Relaxed crystal structures

TaFeAl2 (P-3m1), relaxed in r2SCAN:
{"group": "P-3m1", "cell": {"a": 2.844, "c": 8.741}, "sites": [["Ta", "1a", 0, 0, 0], ["Fe", "1b", 0, 0, 0.5], ["Al", "2d", "1/3", "2/3", 0.267]]}

TaFeAl2 (P3m1), relaxed in r2SCAN:
{"group": "P3m1", "cell": {"a": 5.059, "c": 7.87}, "sites": [["Fe", "1b", "1/3", "2/3", 0.063], ["Ta", "1b", "1/3", "2/3", 0.4347], ["Ta", "1c", "2/3", "1/3", 0.5611], ["Ta", "1c", "2/3", "1/3", 0.9356], ["Fe", "1a", 0, 0, -0.0039], ["Fe", "1a", 0, 0, 0.4933], ["Al", "3d", 0.8322, 0.1678, 0.2413], ["Al", "3d", 0.1677, 0.8323, 0.7517]]}

TaFeAl2 (P4/nmm), relaxed in r2SCAN:
{"group": "P4/nmm", "origin": 1, "cell": {"a": 3.787, "c": 8.387}, "sites": [["Fe", "2a", 0, 0, 0], ["Al", "2b", 0, 0, 0.5], ["Ta", "2c", 0, 0.5, 0.2413], ["Al", "2c", 0, 0.5, 0.7826]]}

TaFeAl2 (P4/nmm), no spin, relaxed in r2SCAN:
{"group": "P4/nmm", "origin": 1, "cell": {"a": 3.913, "c": 7.715}, "sites": [["Fe", "2a", 0, 0, 0], ["Al", "2b", 0, 0, 0.5], ["Ta", "2c", 0, 0.5, 0.2115], ["Al", "2c", 0, 0.5, 0.7994]]}

TaFeAl2 (P3m1), relaxed in r2SCAN:
{"group": "P3m1", "cell": {"a": 4.996, "c": 8.098}, "sites": [["Al", "1b", "1/3", "2/3", 0.07], ["Ta", "1b", "1/3", "2/3", 0.4204], ["Ta", "1c", "2/3", "1/3", 0.5471], ["Ta", "1c", "2/3", "1/3", 0.9274], ["Al", "1a", 0, 0, 0.0014], ["Al", "1a", 0, 0, 0.4671], ["Fe", "3d", 0.8234, 0.1766, 0.2336], ["Al", "3d", 0.1692, 0.8308, 0.7341]]}

TaFeAl2 (R3m), relaxed in r2SCAN:
{"group": "R3m", "cell": {"a": 5.022, "c": 112.377}, "sites": [["Al", "9b", 0.4996, 0.5004, 0], ["Al", "9b", 0.4993, 0.5007, 0.7026], ["Al", "9b", 0.5006, 0.4994, 0.0718], ["Al", "9b", 0.4994, 0.5006, 0.7747], ["Al", "9b", 0.5006, 0.4994, 0.8142], ["Al", "9b", 0.4993, 0.5007, 0.5172], ["Al", "9b", 0.5007, 0.4993, 0.8864], ["Al", "9b", 0.4992, 0.5008, 0.589], ["Al", "9b", 0.4996, 0.5004, 0.9582], ["Al", "3a", 0, 0, 0.6458], ["Ta", "3a", 0, 0, 0.0135], ["Ta", "3a", 0, 0, 0.6892], ["Ta", "3a", 0, 0, 0.7158], ["Ta", "3a", 0, 0, 0.0585], ["Ta", "3a", 0, 0, 0.0852], ["Ta", "3a", 0, 0, 0.7606], ["Ta", "3a", 0, 0, 0.8284], ["Ta", "3a", 0, 0, 0.5038], ["Ta", "3a", 0, 0, 0.5305], ["Ta", "3a", 0, 0, 0.8731], ["Ta", "3a", 0, 0, 0.8997], ["Ta", "3a", 0, 0, 0.5757], ["Ta", "3a", 0, 0, 0.6024], ["Ta", "3a", 0, 0, 0.9448], ["Fe", "3a", 0, 0, 0.3511], ["Fe", "3a", 0, 0, 0.3872], ["Fe", "3a", 0, 0, 0.4234], ["Fe", "3a", 0, 0, 0.1656], ["Fe", "3a", 0, 0, 0.2018], ["Fe", "3a", 0, 0, 0.2377], ["Fe", "3a", 0, 0, 0.2738], ["Fe", "3a", 0, 0, 0.7843], ["Fe", "3a", 0, 0, 0.1278], ["Fe", "3a", 0, 0, 0.4612], ["Fe", "3a", 0, 0, 0.8047], ["Fe", "3a", 0, 0, 0.9684], ["Fe", "3a", 0, 0, 0.3124], ["Fe", "3a", 0, 0, 0.9898]]}

TaFeAl2 (Pmm2), relaxed in r2SCAN:
{"group": "Pmm2", "cell": {"a": 4.003, "b": 8.374, "c": 34.153}, "sites": [["Ta", "1a", 0, 0, 0], ["Al", "1b", 0, 0.5, 0.0037], ["Al", "2h", 0.5, 0.2568, 0.0019], ["Fe", "1c", 0.5, 0, 0.0434], ["Fe", "1d", 0.5, 0.5, 0.0429], ["Fe", "2g", 0, 0.2451, 0.0442], ["Al", "1a", 0, 0, 0.0884], ["Al", "1b", 0, 0.5, 0.0871], ["Ta", "2h", 0.5, 0.2508, 0.0881], ["Fe", "1c", 0.5, 0, 0.1314], ["Fe", "1d", 0.5, 0.5, 0.1309], ["Fe", "2g", 0, 0.2505, 0.1316], ["Ta", "1a", 0, 0, 0.1749], ["Ta", "1b", 0, 0.5, 0.1747], ["Al", "2h", 0.5, 0.2499, 0.1749], ["Fe", "1c", 0.5, 0, 0.2182], ["Fe", "1d", 0.5, 0.5, 0.2182], ["Fe", "2g", 0, 0.2504, 0.218], ["Al", "1a", 0, 0, 0.2613], ["Al", "1b", 0, 0.5, 0.2616], ["Ta", "2h", 0.5, 0.2501, 0.2615], ["Fe", "1c", 0.5, 0, 0.3043], ["Fe", "1d", 0.5, 0.5, 0.3053], ["Fe", "2g", 0, 0.2508, 0.305], ["Ta", "1a", 0, 0, 0.3477], ["Ta", "1b", 0, 0.5, 0.3489], ["Al", "2h", 0.5, 0.2497, 0.3485], ["Fe", "1c", 0.5, 0, 0.3917], ["Fe", "1d", 0.5, 0.5, 0.3949], ["Fe", "2g", 0, 0.2502, 0.3927], ["Al", "1a", 0, 0, 0.4354], ["Al", "1b", 0, 0.5, 0.4374], ["Ta", "2h", 0.5, 0.2452, 0.4376], ["Al", "1c", 0.5, 0, 0.499], ["Ta", "1d", 0.5, 0.5, 0.4974], ["Al", "2g", 0, 0.2415, 0.4983], ["Ta", "1a", 0, 0, 0.5587], ["Al", "1b", 0, 0.5, 0.5546], ["Al", "2h", 0.5, 0.2476, 0.5555], ["Al", "1c", 0.5, 0, 0.6124], ["Ta", "1d", 0.5, 0.5, 0.6114], ["Al", "2g", 0, 0.2514, 0.6115], ["Ta", "1a", 0, 0, 0.6678], ["Al", "1b", 0, 0.5, 0.667], ["Al", "2h", 0.5, 0.2511, 0.6672], ["Al", "1c", 0.5, 0, 0.7228], ["Ta", "1d", 0.5, 0.5, 0.7229], ["Al", "2g", 0, 0.2499, 0.7227], ["Ta", "1a", 0, 0, 0.7786], ["Al", "1b", 0, 0.5, 0.7783], ["Al", "2h", 0.5, 0.2502, 0.7783], ["Al", "1c", 0.5, 0, 0.834], ["Ta", "1d", 0.5, 0.5, 0.8335], ["Al", "2g", 0, 0.2497, 0.8339], ["Ta", "1a", 0, 0, 0.8902], ["Al", "1b", 0, 0.5, 0.8892], ["Al", "2h", 0.5, 0.251, 0.8893], ["Al", "1c", 0.5, 0, 0.9449], ["Ta", "1d", 0.5, 0.5, 0.9441], ["Al", "2g", 0, 0.2552, 0.9452]]}

TaFeAl2 (C2/m), relaxed in r2SCAN:
{"group": "C2/m", "cell": {"a": 13.995, "b": 4.014, "c": 40.89, "beta": 93.14}, "sites": [["Ta", "2a", 0, 0, 0], ["Fe", "4i", 0.82, 0, 0.0108], ["Al", "4i", 0.6396, 0, 0.0218], ["Fe", "4i", 0.4595, 0, 0.0327], ["Ta", "4i", 0.2794, 0, 0.0436], ["Fe", "4i", 0.0995, 0, 0.0544], ["Al", "4i", 0.9192, 0, 0.0652], ["Fe", "4i", 0.7385, 0, 0.0764], ["Ta", "4i", 0.5585, 0, 0.0872], ["Fe", "4i", 0.3793, 0, 0.0978], ["Al", "4i", 0.1984, 0, 0.1091], ["Fe", "4i", 0.018, 0, 0.1203], ["Ta", "4i", 0.8373, 0, 0.1304], ["Fe", "4i", 0.6569, 0, 0.1418], ["Al", "4i", 0.4759, 0, 0.1532], ["Fe", "4i", 0.2964, 0, 0.1645], ["Ta", "4i", 0.1137, 0, 0.1747], ["Fe", "4i", 0.9323, 0, 0.1869], ["Al", "4i", 0.7541, 0, 0.1953], ["Fe", "4i", 0.5781, 0, 0.2105], ["Ta", "4i", 0.3922, 0, 0.2216], ["Al", "4i", 0.1985, 0, 0.2379], ["Al", "4i", 0.0135, 0, 0.2431], ["Al", "4i", 0.8123, 0, 0.2646], ["Ta", "4i", 0.6121, 0, 0.2773], ["Al", "4i", 0.4198, 0, 0.2917], ["Al", "4i", 0.2226, 0, 0.3056], ["Al", "4i", 0.0276, 0, 0.3188], ["Ta", "4i", 0.8341, 0, 0.3336], ["Al", "4i", 0.6392, 0, 0.3472], ["Al", "4i", 0.4455, 0, 0.3609], ["Al", "4i", 0.25, 0, 0.3752], ["Ta", "4i", 0.0558, 0, 0.389], ["Al", "4i", 0.8616, 0, 0.4028], ["Al", "4i", 0.667, 0, 0.4166], ["Al", "4i", 0.472, 0, 0.4307], ["Ta", "4i", 0.2778, 0, 0.4445], ["Al", "4i", 0.0836, 0, 0.4582], ["Al", "4i", 0.8889, 0, 0.4723], ["Al", "4i", 0.6941, 0, 0.4862], ["Ta", "2d", 0, 0.5, 0.5]]}

TaFeAl2 (P-1), relaxed in r2SCAN:
{"group": "P-1", "cell": {"a": 4.98, "b": 4.978, "c": 16.336, "alpha": 96.66, "beta": 85.45, "gamma": 120.06}, "sites": [["Fe", "1a", 0, 0, 0], ["Ta", "2i", 0.6639, 0.3458, 0.0343], ["Al", "2i", 0.1585, 0.3775, 0.1203], ["Al", "2i", 0.6556, 0.8779, 0.1269], ["Al", "2i", 0.1559, 0.8788, 0.1269], ["Ta", "2i", 0.6497, 0.4074, 0.2167], ["Fe", "2i", 0.9958, 0.14, 0.2588], ["Fe", "2i", 0.283, 0.7108, 0.2567], ["Al", "2i", 0.3543, 0.1392, 0.3636], ["Al", "2i", 0.6696, 0.7698, 0.3635], ["Ta", "2i", 0.0092, 0.4672, 0.4062], ["Fe", "1h", 0.5, 0.5, 0.5], ["Al", "1b", 0, 0, 0.5], ["Al", "1f", 0.5, 0, 0.5]]}

TaFeAl2 (P1), relaxed in r2SCAN:
{"group": "P1", "cell": {"a": 5.079, "b": 5.051, "c": 52.162, "alpha": 91.37, "beta": 87.26, "gamma": 120.31}, "sites": [["Al", "1a", 0.498, 0, 0.004], ["Al", "1a", -0.0026, 0.5058, 0.9954], ["Al", "1a", 0.4881, 0.4952, 0.9954], ["Fe", "1a", 0.9838, -0.0048, 0.0179], ["Fe", "1a", 0.2261, 0.5273, 0.0393], ["Fe", "1a", 0.7057, 0.4739, 0.0385], ["Al", "1a", 0.2337, 0.0192, 0.0588], ["Fe", "1a", 0.7161, 0.9963, 0.0583], ["Fe", "1a", 0.3702, 0.5277, 0.0822], ["Al", "1a", 0.8453, 0.4841, 0.0839], ["Al", "1a", 0.9328, 0.0297, 0.1055], ["Fe", "1a", 0.4053, -0.0286, 0.1032], ["Fe", "1a", 0.0237, 0.5404, 0.128], ["Al", "1a", 0.4862, 0.4707, 0.1287], ["Fe", "1a", 0.0365, -0.0416, 0.1512], ["Al", "1a", 0.5787, 1.0311, 0.1485], ["Al", "1a", 0.1547, 0.4701, 0.1729], ["Fe", "1a", 0.6725, 0.5057, 0.1763], ["Fe", "1a", 0.6894, 0.9589, 0.192], ["Al", "1a", 0.2303, -0.0027, 0.195], ["Al", "1a", 0.8787, -0.0127, 0.2329], ["Al", "1a", 0.3708, 0.5152, 0.2239], ["Al", "1a", 0.8371, 0.4565, 0.2221], ["Ta", "1a", 0.3572, -0.0091, 0.2528], ["Ta", "1a", 0.6492, 0.659, 0.3311], ["Ta", "1a", 0.2773, -0.0091, 0.4083], ["Ta", "1a", 0.5729, 0.6579, 0.4855], ["Ta", "1a", 0.2014, -0.0093, 0.5626], ["Ta", "1a", 0.4968, 0.6574, 0.6398], ["Ta", "1a", 0.1253, -0.0097, 0.717], ["Ta", "1a", 0.4207, 0.657, 0.7941], ["Ta", "1a", 0.0489, -0.0108, 0.8713], ["Ta", "1a", 0.3467, 0.6609, 0.9484], ["Ta", "1a", 0.6715, 0.6435, 0.2742], ["Ta", "1a", 0.306, -0.0082, 0.3511], ["Ta", "1a", 0.601, 0.6579, 0.4283], ["Ta", "1a", 0.2296, -0.0091, 0.5054], ["Ta", "1a", 0.5249, 0.6575, 0.5826], ["Ta", "1a", 0.1535, -0.0095, 0.6598], ["Ta", "1a", 0.4488, 0.657, 0.737], ["Ta", "1a", 0.0774, -0.0099, 0.8141], ["Ta", "1a", 0.3725, 0.6563, 0.8913], ["Ta", "1a", 0.0037, -0.003, 0.9678], ["Fe", "1a", 0.0296, 0.3639, 0.2638], ["Fe", "1a", 0.9765, 0.322, 0.3411], ["Fe", "1a", 0.9395, 0.3248, 0.4183], ["Fe", "1a", 0.9011, 0.3242, 0.4955], ["Fe", "1a", 0.8632, 0.3242, 0.5726], ["Fe", "1a", 0.8251, 0.3239, 0.6498], ["Fe", "1a", 0.7871, 0.3238, 0.727], ["Fe", "1a", 0.7489, 0.3232, 0.8041], ["Fe", "1a", 0.712, 0.3251, 0.8813], ["Fe", "1a", 0.6634, 0.3035, 0.9591], ["Al", "1a", 0.1649, 0.6616, 0.3031], ["Al", "1a", 0.6616, 0.1554, 0.3021], ["Al", "1a", 0.1618, 0.1554, 0.3018], ["Al", "1a", 0.7908, -0.0106, 0.3797], ["Al", "1a", 0.2932, 0.4915, 0.3796], ["Al", "1a", 0.7906, 0.4916, 0.3796], ["Al", "1a", 0.0877, 0.6596, 0.4569], ["Al", "1a", 0.5855, 0.1575, 0.4568], ["Al", "1a", 0.0879, 0.1574, 0.4568], ["Al", "1a", 0.7148, -0.0108, 0.534], ["Al", "1a", 0.217, 0.4913, 0.534], ["Al", "1a", 0.7146, 0.4913, 0.534], ["Al", "1a", 0.0116, 0.6591, 0.6112], ["Al", "1a", 0.5093, 0.157, 0.6112], ["Al", "1a", 0.0118, 0.1569, 0.6112], ["Al", "1a", 0.6387, -0.0113, 0.6884], ["Al", "1a", 0.1409, 0.4908, 0.6884], ["Al", "1a", 0.6385, 0.4909, 0.6884], ["Al", "1a", 0.9355, 0.6586, 0.7656], ["Al", "1a", 0.4333, 0.1566, 0.7655], ["Al", "1a", 0.9357, 0.1565, 0.7655], ["Al", "1a", 0.5626, -0.0116, 0.8428], ["Al", "1a", 0.0649, 0.4904, 0.8427], ["Al", "1a", 0.5623, 0.4904, 0.8427], ["Al", "1a", 0.8589, 0.6578, 0.9203], ["Al", "1a", 0.3571, 0.1566, 0.9197], ["Al", "1a", 0.8601, 0.1566, 0.9197]]}

TaFeAl2 (Cmcm), relaxed in r2SCAN:
{"group": "Cmcm", "cell": {"a": 3.71, "b": 9.409, "c": 6.791}, "sites": [["Ta", "4c", 0, 0.4317, 0.25], ["Fe", "4c", 0, 0.7304, 0.25], ["Al", "8f", 0, 0.1343, 0.0545]]}

TaFeAl2 (Cm), relaxed in r2SCAN:
{"group": "Cm", "cell": {"a": 8.654, "b": 5.01, "c": 8.026, "beta": 90.17}, "sites": [["Ta", "2a", 0, 0, 0], ["Ta", "2a", 0.0005, 0, 0.3757], ["Ta", "2a", 0.332, 0, 0.4983], ["Fe", "2a", 0.6669, 0, 0.9391], ["Fe", "2a", 0.6736, 0, 0.4483], ["Fe", "2a", 0.8317, 0, 0.6998], ["Al", "2a", 0.3301, 0, 0.8683], ["Al", "2a", 0.5021, 0, 0.196], ["Al", "4b", 0.0784, 0.2468, 0.6877], ["Al", "4b", 0.2518, 0.2508, 0.1926]]}

TaFeAl2 (Pnma), relaxed in r2SCAN:
{"group": "Pnma", "cell": {"a": 9.571, "b": 8.305, "c": 8.67}, "sites": [["Ta", "4c", 0.1827, 0.25, 0.1672], ["Ta", "8d", 0.0449, 0.5435, 0.6662], ["Fe", "4a", 0, 0, 0], ["Fe", "8d", 0.2457, 0.5005, 0.9168], ["Al", "4c", 0.0919, 0.25, 0.8429], ["Al", "4c", 0.1318, 0.25, 0.4938], ["Al", "4c", 0.3796, 0.25, 0.9249], ["Al", "4c", 0.3964, 0.25, 0.4018], ["Al", "8d", 0.183, 0.5832, 0.1709]]}

TaFeAl2 (C2/m), relaxed in r2SCAN:
{"group": "C2/m", "cell": {"a": 8.576, "b": 4.991, "c": 16.19, "beta": 89.61}, "sites": [["Ta", "4i", 0.3433, 0, 0.2784], ["Ta", "4i", 0.339, 0, 0.4661], ["Al", "4i", 0.3252, 0, 0.7876], ["Fe", "4i", 0.1608, 0, 0.6286], ["Fe", "8j", 0.0805, 0.258, 0.8762], ["Al", "2a", 0, 0, 0], ["Al", "2c", 0, 0, 0.5], ["Al", "4i", 0.008, 0, 0.7538], ["Al", "4i", 0.178, 0, 0.124], ["Ta", "4i", 0.3356, 0, 0.9708], ["Al", "8j", 0.0953, 0.2558, 0.373]]}
